Relaxed structures: Ti6In2N

Hydrostatic pressure was applied to Ti6In2N. The atoms and the lattice relaxed at each pressure.

Ti6In2N (P-3m1), relaxed in PBEsol (our DFT code):
{"group": "P-3m1", "cell": {"a": 5.878, "c": 4.755}, "sites": [["In", "2d", "1/3", "2/3", 0.7535], ["N", "1a", 0, 0, 0], ["Ti", "6i", 0.1635, 0.3271, 0.2555]]}

Ti6In2N (P-3m1), relaxed in SOGGA (VASP):
{"group": "P-3m1", "cell": {"a": 5.865, "c": 4.749}, "sites": [["In", "2d", "1/3", "2/3", 0.7534], ["N", "1a", 0, 0, 0], ["Ti", "6i", 0.1638, 0.3275, 0.2551]]}

Ti6In2N (P-3m1), relaxed in r2SCAN+SOC (our DFT code):
{"group": "P-3m1", "cell": {"a": 5.931, "c": 4.791}, "sites": [["In", "2d", "1/3", "2/3", 0.7532], ["N", "1a", 0, 0, 0], ["Ti", "6i", 0.1634, 0.3267, 0.2564]]}

Ti6In2N (P-3m1), relaxed in HSE06 (our DFT code):
{"group": "P-3m1", "cell": {"a": 5.924, "c": 4.765}, "sites": [["In", "2d", "1/3", "2/3", 0.7537], ["N", "1a", 0, 0, 0], ["Ti", "6i", 0.1626, 0.3252, 0.2575]]}

Ti6In2N (P-3m1), at 1.5 GPa, relaxed in r2SCAN (our DFT code):
{"group": "P-3m1", "cell": {"a": 5.907, "c": 4.779}, "sites": [["In", "2d", "1/3", "2/3", 0.7537], ["N", "1a", 0, 0, 0], ["Ti", "6i", 0.1636, 0.3273, 0.2568]]}

Ti6In2N (P-3m1), at 1.5 GPa, relaxed in PBEsol (our DFT code):
{"group": "P-3m1", "cell": {"a": 5.853, "c": 4.741}, "sites": [["In", "2d", "1/3", "2/3", 0.754], ["N", "1a", 0, 0, 0], ["Ti", "6i", 0.1639, 0.3278, 0.2559]]}

Ti6In2N (P-3m1), at 1.5 GPa, relaxed in SOGGA (VASP):
{"group": "P-3m1", "cell": {"a": 5.841, "c": 4.735}, "sites": [["In", "2d", "1/3", "2/3", 0.7539], ["N", "1a", 0, 0, 0], ["Ti", "6i", 0.1641, 0.3282, 0.2556]]}

Ti6In2N (P-3m1), at 1.5 GPa, relaxed in r2SCAN+SOC (our DFT code):
{"group": "P-3m1", "cell": {"a": 5.906, "c": 4.777}, "sites": [["In", "2d", "1/3", "2/3", 0.7537], ["N", "1a", 0, 0, 0], ["Ti", "6i", 0.1638, 0.3275, 0.2568]]}

Ti6In2N (P-3m1), at 1.5 GPa, relaxed in HSE06 (our DFT code):
{"group": "P-3m1", "cell": {"a": 5.899, "c": 4.752}, "sites": [["In", "2d", "1/3", "2/3", 0.7541], ["N", "1a", 0, 0, 0], ["Ti", "6i", 0.163, 0.3261, 0.2577]]}

Ti6In2N (P-3m1), at 3 GPa, relaxed in r2SCAN (our DFT code):
{"group": "P-3m1", "cell": {"a": 5.883, "c": 4.765}, "sites": [["In", "2d", "1/3", "2/3", 0.7541], ["N", "1a", 0, 0, 0], ["Ti", "6i", 0.164, 0.328, 0.2572]]}

Ti6In2N (P-3m1), at 3 GPa, relaxed in PBEsol (our DFT code):
{"group": "P-3m1", "cell": {"a": 5.829, "c": 4.727}, "sites": [["In", "2d", "1/3", "2/3", 0.7545], ["N", "1a", 0, 0, 0], ["Ti", "6i", 0.1642, 0.3285, 0.2563]]}

Ti6In2N (P-3m1), at 3 GPa, relaxed in SOGGA (VASP):
{"group": "P-3m1", "cell": {"a": 5.818, "c": 4.721}, "sites": [["In", "2d", "1/3", "2/3", 0.7544], ["N", "1a", 0, 0, 0], ["Ti", "6i", 0.1644, 0.3289, 0.256]]}

Ti6In2N (P-3m1), at 3 GPa, relaxed in r2SCAN+SOC (our DFT code):
{"group": "P-3m1", "cell": {"a": 5.882, "c": 4.763}, "sites": [["In", "2d", "1/3", "2/3", 0.7541], ["N", "1a", 0, 0, 0], ["Ti", "6i", 0.1641, 0.3282, 0.2571]]}

Ti6In2N (P-3m1), at 3 GPa, relaxed in HSE06 (our DFT code):
{"group": "P-3m1", "cell": {"a": 5.875, "c": 4.74}, "sites": [["In", "2d", "1/3", "2/3", 0.7545], ["N", "1a", 0, 0, 0], ["Ti", "6i", 0.1634, 0.3269, 0.2579]]}

Ti6In2N (P-3m1), at 4.5 GPa, relaxed in r2SCAN (our DFT code):
{"group": "P-3m1", "cell": {"a": 5.86, "c": 4.751}, "sites": [["In", "2d", "1/3", "2/3", 0.7546], ["N", "1a", 0, 0, 0], ["Ti", "6i", 0.1643, 0.3286, 0.2575]]}

Ti6In2N (P-3m1), at 4.5 GPa, relaxed in PBEsol (our DFT code):
{"group": "P-3m1", "cell": {"a": 5.807, "c": 4.714}, "sites": [["In", "2d", "1/3", "2/3", 0.755], ["N", "1a", 0, 0, 0], ["Ti", "6i", 0.1645, 0.3291, 0.2568]]}

Ti6In2N (P-3m1), at 4.5 GPa, relaxed in SOGGA (VASP):
{"group": "P-3m1", "cell": {"a": 5.796, "c": 4.708}, "sites": [["In", "2d", "1/3", "2/3", 0.7549], ["N", "1a", 0, 0, 0], ["Ti", "6i", 0.1647, 0.3294, 0.2564]]}

Ti6In2N (P-3m1), at 4.5 GPa, relaxed in r2SCAN+SOC (our DFT code):
{"group": "P-3m1", "cell": {"a": 5.859, "c": 4.75}, "sites": [["In", "2d", "1/3", "2/3", 0.7546], ["N", "1a", 0, 0, 0], ["Ti", "6i", 0.1644, 0.3288, 0.2575]]}

Ti6In2N (P-3m1), at 4.5 GPa, relaxed in HSE06 (our DFT code):
{"group": "P-3m1", "cell": {"a": 5.852, "c": 4.728}, "sites": [["In", "2d", "1/3", "2/3", 0.7549], ["N", "1a", 0, 0, 0], ["Ti", "6i", 0.1638, 0.3276, 0.2582]]}
